Relaxed crystal structures

MnGe2Se4 (Ama2), relaxed in r2SCAN:
{"group": "Ama2", "cell": {"a": 10.245, "b": 10.435, "c": 6.61}, "sites": [["Mn", "4b", 0.25, 0.8586, 0.42], ["Ge", "4b", 0.25, 0.7506, -0.0321], ["Ge", "4a", 0, 0, 0.0265], ["Se", "8c", 0.0701, 0.7616, 0.1944], ["Se", "4b", 0.25, 0.0804, 0.23], ["Se", "4b", 0.25, 0.9421, 0.7763]]}

MnGe2Se4 (Cc), relaxed in r2SCAN:
{"group": "Cc", "cell": {"a": 6.378, "b": 11.053, "c": 10.719, "beta": 89.38}, "sites": [["Mn", "4a", 0.42, 0.8828, 0.25], ["Ge", "4a", 0.9859, 0.748, 0.2405], ["Ge", "4a", 0.9896, 0.0882, 1.0317], ["Se", "4a", 0.2365, 0.7701, 0.0725], ["Se", "4a", 0.2183, 0.7513, 0.4153], ["Se", "4a", 0.2367, 0.0917, 0.2385], ["Se", "4a", 0.7978, 0.9309, 0.2615]]}
